Relaxed structures from a DFT study of Cl substituting for Si at the coincidence interface of tetragonal MoSi2(110) with Ti(0001)

They can include metastable forms and reference structures, such as a clean host or a free molecule. Learned potentials proposed many of the starting structures, and made any amorphous part.

A periodic cell (ClMo24Si47Ti36), relaxed in r2SCAN with the first 21 atoms held:
108
Lattice="9.0347 0 0 4.4959 7.8367 0 -0.3944 -0.2284 22.7739" pbc="T T T"
Ti 10.515 4.364 19.083
Ti 2.944 1.772 19.324
Ti 8.995 6.924 19.324
Ti 9.066 1.795 19.374
Ti 4.445 4.382 19.382
Ti 7.566 4.385 19.374
Ti 12.007 6.927 19.382
Ti 5.987 1.741 19.536
Ti 5.987 6.974 19.546
Si 1.507 1.673 21.552
Si 3.768 3.001 21.553
Si 8.192 3.019 21.574
Mo 10.505 4.358 21.635
Si 3.793 5.704 21.577
Si 8.194 5.726 21.552
Si 10.471 7.027 21.553
Mo 8.253 0.445 21.748
Mo 5.99 4.352 21.748
Mo 3.745 0.443 21.766
Si 5.981 1.738 21.974
Si 6.003 6.984 21.979
Si 9.782 3.944 1.081
Si 12.009 5.234 1.083
Si 3.035 0.036 1.237
Si 7.522 0.012 1.152
Si 5.235 1.31 1.237
Si 9.776 1.331 1.156
Mo 2.997 2.634 1.153
Mo 7.539 2.645 1.212
Si 5.248 3.94 1.153
Si 7.512 5.239 1.156
Mo 5.221 6.535 1.209
Mo 9.764 6.546 1.153
Mo 4.131 0.676 3.448
Mo 8.645 0.672 3.434
Si 1.875 1.994 3.418
Si 4.106 3.285 3.416
Si 8.635 3.284 3.445
Mo 6.375 4.593 3.437
Mo 10.891 4.59 3.42
Si 4.109 5.895 3.431
Si 8.646 5.897 3.421
Si 6.354 7.196 3.44
Si 10.876 7.19 3.417
Si 6.405 1.992 3.456
Si 3.009 0.026 5.685
Si 7.522 0.033 5.71
Si 0.712 1.33 5.689
Si 5.257 1.33 5.689
Mo 2.987 2.63 5.69
Mo 7.504 2.641 5.702
Si 5.262 3.942 5.715
Si 9.76 3.939 5.69
Si 2.96 5.232 5.671
Si 7.484 5.228 5.708
Mo 5.238 6.544 5.673
Mo 9.748 6.551 5.686
Mo 4.144 0.693 7.917
Mo 8.602 0.654 7.898
Si 1.845 1.993 7.93
Mo 10.867 4.578 7.923
Si 4.132 5.907 7.891
Si 8.642 5.866 7.948
Si 6.295 7.232 7.89
Si 6.389 1.989 8.03
Si 4.119 3.278 7.981
Mo 6.367 4.597 7.986
Si 10.891 7.209 7.962
Si 8.634 3.233 8.102
Si 7.658 7.545 9.832
Si 3.022 5.228 9.946
Mo 5.272 6.572 10.139
Mo 2.988 2.638 10.17
Mo 9.835 6.508 10.165
Si 7.556 -0.003 10.298
Si 5.171 1.256 10.344
Mo 7.396 2.661 10.284
Si 5.202 3.981 10.34
Si 9.811 3.968 10.343
Si 7.496 5.213 10.411
Cl 1.314 0.996 10.973
Ti 3.141 0.027 12.293
Ti 3.029 5.255 12.398
Ti 6.086 0.065 12.547
Ti 4.593 2.595 12.543
Ti 1.505 2.685 12.64
Ti 6.089 5.182 12.618
Ti 9.011 5.191 12.598
Ti -0.031 0.016 12.66
Ti 7.57 2.613 12.829
Ti 8.979 7.025 14.749
Ti 3.062 1.676 14.77
Ti 4.479 4.362 14.775
Ti 10.592 4.421 14.774
Ti 12.025 6.946 14.809
Ti 6.079 6.991 14.809
Ti 6.003 1.744 14.881
Ti 9.032 1.727 14.9
Ti 7.514 4.35 14.901
Ti 1.522 2.604 17.038
Ti 9.016 5.271 17.043
Ti 2.971 -0.023 17.1
Ti 6.025 0.034 17.14
Ti 4.545 2.629 17.147
Ti 3.054 5.254 17.056
Ti 0.065 -0.027 17.166
Ti 7.489 2.589 17.199
Ti 5.994 5.297 17.158

A periodic cell (ClMo24Si47Ti36), relaxed in r2SCAN with the first 21 atoms held:
108
Lattice="9.0347 0 0 4.4959 7.8367 0 -0.3944 -0.2284 22.7739" pbc="T T T"
Ti 10.515 4.364 19.083
Ti 2.944 1.772 19.324
Ti 8.995 6.924 19.324
Ti 9.066 1.795 19.374
Ti 4.445 4.382 19.382
Ti 7.566 4.385 19.374
Ti 12.007 6.927 19.382
Ti 5.987 1.741 19.536
Ti 5.987 6.974 19.546
Si 1.507 1.673 21.552
Si 3.768 3.001 21.553
Si 8.192 3.019 21.574
Mo 10.505 4.358 21.635
Si 3.793 5.704 21.577
Si 8.194 5.726 21.552
Si 10.471 7.027 21.553
Mo 8.253 0.445 21.748
Mo 5.99 4.352 21.748
Mo 3.745 0.443 21.766
Si 5.981 1.738 21.974
Si 6.003 6.984 21.979
Mo 3.001 2.63 1.149
Si 9.785 3.941 1.08
Si 12.012 5.231 1.079
Mo 9.768 6.545 1.149
Si 3.039 0.034 1.234
Si 7.526 0.01 1.152
Si 5.239 1.308 1.235
Si 9.779 1.329 1.155
Mo 7.543 2.643 1.21
Si 5.25 3.938 1.152
Si 7.516 5.236 1.154
Mo 5.224 6.532 1.206
Mo 4.138 0.671 3.441
Mo 8.652 0.669 3.435
Si 1.882 1.989 3.417
Si 6.412 1.987 3.449
Si 4.111 3.28 3.418
Si 8.643 3.28 3.441
Mo 6.383 4.587 3.435
Mo 10.897 4.585 3.408
Si 4.112 5.888 3.421
Si 8.655 5.894 3.417
Si 6.359 7.19 3.434
Si 10.884 7.186 3.418
Si 3.023 0.025 5.673
Si 7.529 0.027 5.711
Si 0.725 1.324 5.697
Si 5.27 1.326 5.68
Mo 2.993 2.64 5.676
Mo 7.518 2.628 5.708
Si 5.267 3.932 5.711
Si 9.779 3.938 5.678
Si 2.969 5.226 5.67
Si 7.502 5.222 5.697
Mo 5.232 6.537 5.657
Mo 9.773 6.534 5.676
Mo 4.103 0.65 7.827
Si 6.312 7.163 7.811
Mo 10.883 4.577 7.938
Si 4.129 5.898 7.89
Mo 8.657 0.668 7.973
Si 1.877 1.982 7.96
Si 4.156 3.239 7.991
Si 8.641 3.278 8.02
Mo 6.385 4.591 7.973
Si 8.647 5.893 7.96
Si 10.871 7.244 7.991
Si 6.399 1.98 8.064
Si 2.877 -0.06 9.784
Si 3.011 5.25 9.952
Mo 5.231 6.536 10.132
Mo 3.045 2.595 10.175
Mo 7.638 2.698 10.242
Mo 9.759 6.601 10.175
Si 9.851 3.979 10.338
Si 7.593 -0.028 10.353
Si 0.798 1.27 10.382
Si 5.251 4.015 10.353
Si 7.492 5.311 10.382
Cl 4.829 1.07 11.045
Ti 2.945 -0.021 12.269
Ti 3.03 5.261 12.396
Ti -0.005 0.057 12.625
Ti 1.429 2.596 12.564
Ti 6.041 5.217 12.626
Ti 8.956 5.198 12.565
Ti 6.105 -0.019 12.698
Ti 4.519 2.719 12.697
Ti 7.528 2.632 12.798
Ti 10.585 4.404 14.717
Ti 2.985 1.667 14.771
Ti 4.466 4.416 14.838
Ti 12.046 6.927 14.838
Ti 6.066 7.019 14.79
Ti 8.925 7.011 14.77
Ti 6.013 1.756 14.909
Ti 8.992 1.752 14.893
Ti 7.491 4.342 14.893
Ti 1.507 2.623 17.034
Ti 9.018 5.254 17.034
Ti 2.96 -0.012 17.11
Ti 3.018 5.255 17.065
Ti 0.061 -0.026 17.158
Ti 6.022 0.046 17.158
Ti 4.534 2.615 17.159
Ti 7.466 2.597 17.208
Ti 6 5.317 17.159

A periodic cell (ClMo24Si47Ti36), relaxed in r2SCAN with the first 21 atoms held:
108
Lattice="9.0347 0 0 4.4959 7.8367 0 -0.3944 -0.2284 22.7739" pbc="T T T"
Ti 10.515 4.364 19.083
Ti 2.944 1.772 19.324
Ti 8.995 6.924 19.324
Ti 9.066 1.795 19.374
Ti 4.445 4.382 19.382
Ti 7.566 4.385 19.374
Ti 12.007 6.927 19.382
Ti 5.987 1.741 19.536
Ti 5.987 6.974 19.546
Si 1.507 1.673 21.552
Si 3.768 3.001 21.553
Si 8.192 3.019 21.574
Mo 10.505 4.358 21.635
Si 3.793 5.704 21.577
Si 8.194 5.726 21.552
Si 10.471 7.027 21.553
Mo 8.253 0.445 21.748
Mo 5.99 4.352 21.748
Mo 3.745 0.443 21.766
Si 5.981 1.738 21.974
Si 6.003 6.984 21.979
Si 9.786 3.945 1.081
Si 12.014 5.235 1.08
Si 3.039 0.038 1.237
Si 7.526 0.013 1.154
Si 5.239 1.312 1.236
Si 9.781 1.333 1.152
Mo 3.002 2.635 1.151
Mo 7.543 2.646 1.21
Si 5.251 3.941 1.154
Si 7.516 5.24 1.154
Mo 5.225 6.536 1.208
Mo 9.768 6.549 1.15
Mo 4.138 0.676 3.447
Mo 8.654 0.675 3.431
Si 1.882 1.996 3.416
Si 4.114 3.287 3.418
Si 8.641 3.285 3.443
Mo 6.383 4.595 3.434
Mo 10.897 4.592 3.413
Si 4.117 5.898 3.428
Si 8.653 5.899 3.414
Si 6.362 7.198 3.44
Si 10.884 7.192 3.416
Si 6.41 1.993 3.453
Si 3.024 0.033 5.682
Si 7.533 0.043 5.688
Si 0.729 1.33 5.707
Si 5.271 1.337 5.701
Mo 3.005 2.64 5.681
Mo 7.517 2.646 5.697
Si 5.278 3.947 5.707
Si 9.773 3.942 5.669
Si 2.976 5.237 5.667
Si 7.5 5.234 5.712
Mo 5.249 6.546 5.669
Mo 9.769 6.556 5.685
Mo 4.159 0.687 7.92
Mo 8.685 0.699 7.891
Si 4.147 3.262 7.947
Mo 10.87 4.583 7.903
Si 4.127 5.97 7.884
Si 6.35 7.187 7.887
Si 10.893 7.23 7.932
Si 1.861 1.976 7.955
Si 8.634 3.284 8.028
Mo 6.378 4.6 7.983
Si 8.645 5.893 7.979
Si 6.439 1.958 8.103
Si 3.148 4.971 9.822
Si 2.993 -0.013 9.929
Mo 5.206 6.53 10.137
Mo 2.996 2.559 10.152
Mo 9.787 6.543 10.164
Si 0.757 1.271 10.31
Si 5.204 1.29 10.343
Mo 7.546 2.757 10.286
Si 9.863 3.965 10.341
Si 7.5 5.323 10.339
Si 5.28 3.931 10.399
Cl 12.029 7.197 11.009
Ti 2.984 5.072 12.273
Ti 3.006 -0.059 12.364
Ti 8.958 5.17 12.541
Ti 5.915 0.054 12.648
Ti 1.406 2.548 12.557
Ti 4.523 2.558 12.579
Ti 6.059 5.186 12.602
Ti 0.066 0.065 12.68
Ti 7.5 2.564 12.828
Ti 2.997 1.649 14.749
Ti 10.579 4.379 14.719
Ti 4.453 4.363 14.773
Ti 12.008 6.922 14.832
Ti 6.048 6.984 14.832
Ti 8.919 6.984 14.793
Ti 5.967 1.739 14.912
Ti 9.006 1.733 14.916
Ti 7.492 4.335 14.874
Ti 1.512 2.607 17.036
Ti 9.007 5.234 17.035
Ti 3.025 5.255 17.038
Ti 2.948 -0.012 17.12
Ti 4.513 2.615 17.148
Ti 0.038 -0.043 17.17
Ti 6.026 0.024 17.152
Ti 7.462 2.598 17.204
Ti 5.994 5.285 17.155

A periodic cell (ClMo24Si47Ti36), relaxed in r2SCAN with the first 21 atoms held:
108
Lattice="9.0347 0 0 4.4959 7.8367 0 -0.3944 -0.2284 22.7739" pbc="T T T"
Ti 10.515 4.364 19.083
Ti 2.944 1.772 19.324
Ti 8.995 6.924 19.324
Ti 9.066 1.795 19.374
Ti 4.445 4.382 19.382
Ti 7.566 4.385 19.374
Ti 12.007 6.927 19.382
Ti 5.987 1.741 19.536
Ti 5.987 6.974 19.546
Si 1.507 1.673 21.552
Si 3.768 3.001 21.553
Si 8.192 3.019 21.574
Mo 10.505 4.358 21.635
Si 3.793 5.704 21.577
Si 8.194 5.726 21.552
Si 10.471 7.027 21.553
Mo 8.253 0.445 21.748
Mo 5.99 4.352 21.748
Mo 3.745 0.443 21.766
Si 5.981 1.738 21.974
Si 6.003 6.984 21.979
Si 9.788 3.943 1.08
Si 12.014 5.232 1.08
Si 3.043 0.036 1.234
Si 7.528 0.011 1.153
Si 5.24 1.309 1.237
Si 9.78 1.33 1.154
Mo 3.002 2.633 1.162
Mo 7.544 2.643 1.216
Si 5.253 3.939 1.153
Si 7.517 5.237 1.154
Mo 5.227 6.534 1.214
Mo 9.771 6.545 1.162
Mo 8.656 0.671 3.446
Si 1.885 1.992 3.417
Si 4.114 3.282 3.419
Si 8.646 3.282 3.449
Mo 6.386 4.589 3.446
Mo 10.899 4.587 3.433
Si 4.12 5.893 3.429
Si 8.659 5.895 3.417
Si 6.367 7.194 3.431
Si 10.887 7.187 3.419
Mo 4.142 0.673 3.456
Si 6.416 1.989 3.452
Si 3.027 0.027 5.686
Si 7.539 0.032 5.706
Si 0.734 1.323 5.701
Si 5.267 1.324 5.692
Mo 3.002 2.631 5.7
Mo 7.524 2.632 5.722
Si 5.277 3.938 5.706
Si 9.784 3.941 5.71
Si 2.967 5.225 5.667
Si 7.507 5.229 5.701
Mo 5.253 6.549 5.673
Mo 9.769 6.546 5.7
Si 4.161 5.916 7.812
Mo 4.154 0.679 7.926
Si 6.352 7.185 7.888
Mo 8.654 0.662 7.981
Si 1.871 1.985 7.979
Si 6.405 1.983 8.038
Si 4.138 3.262 7.96
Si 8.633 3.274 8.033
Mo 6.379 4.591 7.981
Mo 10.896 4.584 7.975
Si 8.646 5.886 7.979
Si 10.882 7.217 7.96
Si 2.982 0 9.938
Mo 5.223 6.531 10.13
Mo 2.999 2.649 10.156
Cl 3.018 5.254 10.152
Mo 9.784 6.534 10.156
Si 7.54 0.111 10.335
Si 5.171 1.268 10.343
Mo 7.517 2.627 10.259
Si 5.346 3.899 10.335
Si 9.693 3.887 10.322
Si 0.823 1.238 10.379
Si 7.476 5.348 10.379
Ti 3.005 0.013 12.372
Ti 6.033 0.071 12.542
Ti 4.562 2.61 12.542
Ti 2.941 5.208 12.478
Ti -0.03 0.051 12.587
Ti 1.407 2.602 12.556
Ti 6.024 5.198 12.588
Ti 8.951 5.176 12.555
Ti 7.506 2.62 12.828
Ti 3.004 1.694 14.747
Ti 8.957 7.013 14.747
Ti 4.481 4.348 14.789
Ti 10.512 4.362 14.764
Ti 6.033 7 14.801
Ti 11.996 6.973 14.789
Ti 5.955 1.723 14.881
Ti 9.016 1.712 14.88
Ti 7.47 4.381 14.879
Ti 1.506 2.595 17.043
Ti 8.993 5.267 17.042
Ti 2.956 -0.015 17.101
Ti 6.017 0.029 17.145
Ti 4.518 2.619 17.146
Ti 3.024 5.257 17.05
Ti 0.038 -0.032 17.16
Ti 7.472 2.601 17.181
Ti 5.984 5.299 17.16

A periodic cell (ClMo24Si47Ti36), relaxed in r2SCAN with the first 21 atoms held:
108
Lattice="9.0347 0 0 4.4959 7.8367 0 -0.3944 -0.2284 22.7739" pbc="T T T"
Ti 10.515 4.364 19.083
Ti 2.944 1.772 19.324
Ti 8.995 6.924 19.324
Ti 9.066 1.795 19.374
Ti 4.445 4.382 19.382
Ti 7.566 4.385 19.374
Ti 12.007 6.927 19.382
Ti 5.987 1.741 19.536
Ti 5.987 6.974 19.546
Si 1.507 1.673 21.552
Si 3.768 3.001 21.553
Si 8.192 3.019 21.574
Mo 10.505 4.358 21.635
Si 3.793 5.704 21.577
Si 8.194 5.726 21.552
Si 10.471 7.027 21.553
Mo 8.253 0.445 21.748
Mo 5.99 4.352 21.748
Mo 3.745 0.443 21.766
Si 5.981 1.738 21.974
Si 6.003 6.984 21.979
Si 9.785 3.941 1.08
Si 12.011 5.23 1.078
Si 3.039 0.034 1.237
Si 7.525 0.01 1.154
Si 5.236 1.306 1.237
Si 9.778 1.327 1.154
Mo 2.999 2.63 1.163
Mo 7.54 2.641 1.218
Si 5.251 3.937 1.154
Si 7.514 5.235 1.154
Mo 5.225 6.533 1.214
Mo 9.767 6.544 1.163
Mo 8.649 0.666 3.448
Si 1.879 1.988 3.421
Si 4.108 3.277 3.418
Si 8.638 3.277 3.443
Mo 6.379 4.585 3.448
Mo 10.893 4.583 3.43
Si 4.111 5.887 3.422
Si 8.653 5.892 3.42
Si 6.358 7.189 3.44
Si 10.88 7.183 3.418
Mo 4.136 0.669 3.462
Si 6.407 1.984 3.459
Si 3.026 0.026 5.683
Si 7.528 0.025 5.702
Si 0.722 1.317 5.708
Si 5.256 1.318 5.723
Mo 3 2.621 5.703
Mo 7.515 2.626 5.724
Si 5.265 3.932 5.701
Si 9.774 3.935 5.679
Si 2.966 5.224 5.673
Si 7.495 5.222 5.708
Mo 5.236 6.539 5.675
Mo 9.759 6.549 5.703
Si 6.325 7.171 7.815
Mo 10.879 4.575 7.924
Si 4.137 5.903 7.886
Mo 4.134 0.668 7.989
Mo 8.653 0.662 7.984
Si 1.861 1.996 7.964
Si 6.403 1.983 8.034
Si 4.128 3.271 7.983
Si 8.632 3.274 8.039
Mo 6.378 4.591 7.984
Si 8.65 5.872 7.964
Si 10.884 7.204 7.984
Si 3.015 5.253 9.938
Cl 2.973 -0.005 10.133
Mo 5.268 6.557 10.132
Mo 2.997 2.633 10.16
Mo 9.768 6.541 10.16
Si 0.664 1.355 10.332
Si 5.336 1.364 10.315
Mo 7.519 2.629 10.26
Si 7.499 5.152 10.333
Si 7.564 -0.082 10.387
Si 5.19 4.016 10.387
Si 9.858 3.983 10.35
Ti 3.018 5.252 12.375
Ti 3.037 0.031 12.453
Ti 6.034 0.081 12.547
Ti 4.573 2.605 12.547
Ti 0.021 0.081 12.589
Ti 1.441 2.597 12.55
Ti 6.076 5.226 12.589
Ti 8.964 5.206 12.551
Ti 7.528 2.631 12.825
Ti 10.566 4.392 14.724
Ti 3.024 1.706 14.769
Ti 4.489 4.371 14.774
Ti 6.041 7.003 14.815
Ti 8.979 7.023 14.768
Ti 12.019 6.967 14.774
Ti 5.983 1.736 14.881
Ti 9.033 1.734 14.879
Ti 7.497 4.384 14.879
Ti 1.511 2.613 17.037
Ti 3.031 5.261 17.035
Ti 9.013 5.26 17.036
Ti 2.957 -0.015 17.116
Ti 6.03 0.037 17.144
Ti 4.532 2.625 17.144
Ti 0.043 -0.028 17.156
Ti 7.476 2.602 17.188
Ti 5.991 5.3 17.157

A periodic cell (ClMo24Si47Ti36), relaxed in r2SCAN with the first 21 atoms held:
108
Lattice="9.0347 0 0 4.4959 7.8367 0 -0.3944 -0.2284 22.7739" pbc="T T T"
Ti 10.515 4.364 19.083
Ti 2.944 1.772 19.324
Ti 8.995 6.924 19.324
Ti 9.066 1.795 19.374
Ti 4.445 4.382 19.382
Ti 7.566 4.385 19.374
Ti 12.007 6.927 19.382
Ti 5.987 1.741 19.536
Ti 5.987 6.974 19.546
Si 1.507 1.673 21.552
Si 3.768 3.001 21.553
Si 8.192 3.019 21.574
Mo 10.505 4.358 21.635
Si 3.793 5.704 21.577
Si 8.194 5.726 21.552
Si 10.471 7.027 21.553
Mo 8.253 0.445 21.748
Mo 5.99 4.352 21.748
Mo 3.745 0.443 21.766
Si 5.981 1.738 21.974
Si 6.003 6.984 21.979
Si 9.784 3.936 1.081
Si 12.013 5.227 1.083
Si 3.037 0.028 1.241
Si 7.525 0.005 1.156
Si 5.236 1.303 1.24
Si 9.777 1.324 1.156
Mo 2.999 2.626 1.152
Mo 7.54 2.637 1.212
Si 5.249 3.933 1.155
Si 7.515 5.232 1.156
Mo 5.224 6.528 1.209
Mo 9.767 6.54 1.15
Mo 8.649 0.658 3.437
Si 1.877 1.976 3.421
Si 4.108 3.267 3.417
Si 8.638 3.268 3.443
Mo 6.379 4.577 3.436
Mo 10.895 4.576 3.414
Si 4.12 5.885 3.44
Si 8.65 5.884 3.42
Si 6.36 7.182 3.448
Si 10.88 7.176 3.417
Mo 4.133 0.659 3.453
Si 6.402 1.973 3.46
Si 3.009 0.004 5.712
Si 7.53 0.012 5.692
Si 0.729 1.298 5.714
Si 5.247 1.3 5.738
Mo 2.993 2.611 5.682
Mo 7.512 2.612 5.699
Si 5.265 3.92 5.687
Si 9.769 3.919 5.669
Si 2.972 5.216 5.661
Si 7.494 5.22 5.709
Mo 5.247 6.532 5.687
Mo 9.76 6.53 5.681
Si 4.123 3.255 7.946
Mo 10.87 4.555 7.89
Si 4.145 5.889 7.87
Mo 4.147 0.656 7.952
Mo 8.641 0.65 7.966
Si 1.884 1.935 7.967
Si 6.394 1.958 8.031
Si 8.629 3.253 8
Mo 6.378 4.56 7.962
Si 8.628 5.899 7.962
Si 10.886 7.185 7.953
Si 6.403 7.2 8.066
Si 2.988 5.222 9.919
Mo 2.989 2.662 10.131
Mo 5.199 6.498 10.146
Mo 9.808 6.487 10.142
Si 0.817 1.22 10.213
Si 5.175 1.258 10.24
Si 9.814 3.909 10.213
Si 7.472 5.312 10.175
Si 7.543 -0.056 10.309
Mo 7.518 2.615 10.27
Si 5.208 3.938 10.266
Ti 2.992 0.011 11.141
Ti 9.01 5.143 12.323
Ti 6.034 0.122 12.441
Ti 1.403 2.59 12.412
Ti 4.568 2.601 12.441
Ti 3.035 5.234 12.37
Ti 5.998 5.151 12.428
Ti -0.051 0.148 12.509
Ti 7.518 2.656 12.839
Cl 7.554 6.709 13.348
Ti 3.001 1.781 14.73
Ti 10.517 4.347 14.67
Ti 11.997 7.055 14.743
Ti 4.524 4.332 14.774
Ti 7.496 4.504 14.83
Ti 5.965 1.748 14.873
Ti 9.053 1.745 14.89
Ti 5.821 7.045 14.93
Ti 9.169 7.105 15.012
Ti 1.554 2.629 17.023
Ti 9.02 5.219 17.026
Ti 2.996 5.317 16.986
Ti 2.897 0.045 17.081
Ti 4.5 2.574 17.127
Ti 6.005 5.306 17.146
Ti -0.004 -0.016 17.198
Ti 6.137 0.105 17.197
Ti 7.466 2.685 17.151

A periodic cell (Mo24Si48Ti36), relaxed in r2SCAN with the first 21 atoms held:
108
Lattice="9.0347 0 0 4.4959 7.8367 0 -0.3944 -0.2284 22.7739" pbc="T T T"
Ti 10.515 4.364 19.083
Ti 2.944 1.772 19.324
Ti 8.995 6.924 19.324
Ti 9.066 1.795 19.374
Ti 4.445 4.382 19.382
Ti 7.566 4.385 19.374
Ti 12.007 6.927 19.382
Ti 5.987 1.741 19.536
Ti 5.987 6.974 19.546
Si 1.507 1.673 21.552
Si 3.768 3.001 21.553
Si 8.192 3.019 21.574
Mo 10.505 4.358 21.635
Si 3.793 5.704 21.577
Si 8.194 5.726 21.552
Si 10.471 7.027 21.553
Mo 8.253 0.445 21.748
Mo 5.99 4.352 21.748
Mo 3.745 0.443 21.766
Si 5.981 1.738 21.974
Si 6.003 6.984 21.979
Mo 3 2.631 1.145
Si 9.785 3.94 1.079
Si 12.014 5.232 1.079
Mo 9.768 6.544 1.145
Si 3.038 0.033 1.238
Si 7.525 0.008 1.153
Si 5.237 1.306 1.236
Si 9.779 1.328 1.152
Mo 7.542 2.642 1.207
Si 5.25 3.937 1.153
Si 7.516 5.236 1.152
Mo 5.225 6.532 1.205
Mo 4.135 0.667 3.442
Mo 8.652 0.666 3.428
Si 1.88 1.985 3.415
Si 4.11 3.276 3.411
Si 8.641 3.277 3.434
Mo 6.381 4.586 3.428
Mo 10.897 4.584 3.405
Si 4.121 5.892 3.432
Si 8.651 5.892 3.415
Si 6.364 7.191 3.439
Si 10.881 7.185 3.411
Si 6.404 1.982 3.452
Si 3.014 0.017 5.701
Si 7.531 0.026 5.679
Si 0.733 1.314 5.706
Si 5.251 1.313 5.721
Mo 3 2.622 5.669
Mo 7.517 2.626 5.685
Si 5.269 3.932 5.679
Si 9.771 3.931 5.657
Si 2.974 5.227 5.655
Si 7.499 5.23 5.706
Mo 5.252 6.546 5.671
Mo 9.762 6.546 5.669
Si 4.155 5.91 7.844
Mo 4.154 0.678 7.943
Mo 8.641 0.672 7.947
Si 4.133 3.284 7.939
Mo 6.383 4.571 7.948
Mo 10.871 4.567 7.866
Si 10.9 7.198 7.938
Si 1.882 1.953 7.963
Si 6.401 1.979 8.003
Si 8.642 3.276 7.996
Si 8.626 5.908 7.962
Si 6.399 7.211 8.024
Si 3.007 5.245 9.856
Mo 2.998 2.703 10.111
Mo 5.186 6.506 10.098
Mo 9.832 6.502 10.11
Si 0.748 1.277 10.208
Si 5.238 1.305 10.213
Mo 7.523 2.626 10.226
Si 7.477 5.257 10.206
Si 9.831 3.965 10.328
Si 7.55 -0.047 10.383
Si 5.217 3.983 10.392
Ti 3.012 0.014 10.61
Ti 3.02 5.251 12.297
Ti 5.852 0.025 12.473
Ti 0.136 0.052 12.543
Ti 1.533 2.487 12.463
Ti 4.425 2.47 12.474
Ti 8.921 5.348 12.461
Ti 6.104 5.357 12.546
Ti 7.505 2.634 12.769
Si 2.971 -0.001 13.036
Ti 10.542 4.378 14.64
Ti 4.493 4.346 14.718
Ti 12 6.983 14.716
Ti 3.019 1.74 14.918
Ti 6.02 1.761 14.886
Ti 8.988 1.756 14.879
Ti 7.493 4.343 14.882
Ti 5.966 6.968 14.93
Ti 9.001 7.008 14.916
Ti 1.463 2.65 17.033
Ti 3.009 5.25 16.979
Ti 9.019 5.205 17.032
Ti 6.053 0.057 17.144
Ti 4.559 2.64 17.144
Ti 0.013 -0.019 17.162
Ti 2.916 -0.036 17.17
Ti 7.464 2.598 17.216
Ti 5.982 5.276 17.162

A periodic cell (ClMo24Si47Ti36), relaxed in r2SCAN with the first 21 atoms held:
108
Lattice="9.0347 0 0 4.4959 7.8367 0 -0.3944 -0.2284 22.7739" pbc="T T T"
Ti 10.515 4.364 19.083
Ti 2.944 1.772 19.324
Ti 8.995 6.924 19.324
Ti 9.066 1.795 19.374
Ti 4.445 4.382 19.382
Ti 7.566 4.385 19.374
Ti 12.007 6.927 19.382
Ti 5.987 1.741 19.536
Ti 5.987 6.974 19.546
Si 1.507 1.673 21.552
Si 3.768 3.001 21.553
Si 8.192 3.019 21.574
Mo 10.505 4.358 21.635
Si 3.793 5.704 21.577
Si 8.194 5.726 21.552
Si 10.471 7.027 21.553
Mo 8.253 0.445 21.748
Mo 5.99 4.352 21.748
Mo 3.745 0.443 21.766
Si 5.981 1.738 21.974
Si 6.003 6.984 21.979
Si 9.784 3.941 1.079
Si 12.013 5.232 1.079
Si 3.038 0.034 1.236
Si 7.525 0.009 1.154
Si 5.236 1.307 1.235
Si 9.778 1.328 1.154
Mo 2.999 2.631 1.152
Mo 7.541 2.642 1.21
Si 5.249 3.938 1.154
Si 7.514 5.237 1.154
Mo 5.224 6.533 1.209
Mo 9.767 6.544 1.152
Mo 4.135 0.67 3.445
Mo 8.649 0.667 3.439
Si 1.879 1.988 3.418
Si 6.405 1.985 3.443
Si 4.108 3.279 3.42
Si 8.638 3.278 3.438
Mo 6.379 4.586 3.439
Mo 10.896 4.586 3.412
Si 4.115 5.891 3.428
Si 8.652 5.894 3.418
Si 6.36 7.191 3.44
Si 10.881 7.185 3.42
Si 3.02 0.025 5.688
Si 7.529 0.03 5.705
Si 0.728 1.32 5.709
Si 5.257 1.321 5.695
Mo 3.003 2.614 5.681
Mo 7.515 2.628 5.703
Si 5.268 3.933 5.705
Si 9.775 3.937 5.653
Si 2.972 5.23 5.671
Si 7.498 5.23 5.709
Mo 5.248 6.548 5.676
Mo 9.753 6.559 5.681
Mo 10.925 4.604 7.822
Mo 4.147 0.678 7.941
Si 8.621 3.269 7.932
Si 4.146 5.91 7.874
Si 6.34 7.181 7.889
Mo 8.64 0.68 7.992
Si 1.845 2.013 7.989
Si 6.388 1.976 8.048
Si 4.113 3.279 7.974
Mo 6.384 4.574 7.992
Si 8.656 5.853 7.988
Si 10.882 7.19 7.974
Si 2.973 -0.003 9.933
Si 3.017 5.257 9.888
Mo 5.22 6.532 10.129
Mo 2.931 2.659 10.18
Mo 9.756 6.474 10.179
Mo 7.446 2.59 10.257
Si 7.53 -0.048 10.391
Si 0.795 1.146 10.375
Si 5.155 1.261 10.354
Si 5.201 3.974 10.39
Si 7.382 5.373 10.373
Cl 9.704 3.895 10.785
Ti 3.055 0.044 12.375
Ti 3.167 5.34 12.368
Ti 6.008 0.044 12.571
Ti -0.019 0.111 12.635
Ti 4.526 2.606 12.569
Ti 6.08 5.181 12.635
Ti 8.966 5.301 12.649
Ti 1.522 2.555 12.65
Ti 7.479 2.605 12.812
Ti 10.629 4.431 14.725
Ti 3.035 1.673 14.807
Ti 4.488 4.371 14.794
Ti 6.06 7.017 14.796
Ti 12.018 6.97 14.793
Ti 8.954 7.052 14.808
Ti 5.988 1.743 14.883
Ti 9.014 1.767 14.905
Ti 7.515 4.354 14.904
Ti 1.507 2.634 17.038
Ti 9.027 5.248 17.038
Ti 2.942 -0.021 17.127
Ti 3.033 5.265 17.051
Ti 0.055 -0.025 17.157
Ti 6.031 0.047 17.151
Ti 4.54 2.623 17.151
Ti 7.464 2.597 17.203
Ti 5.999 5.312 17.158
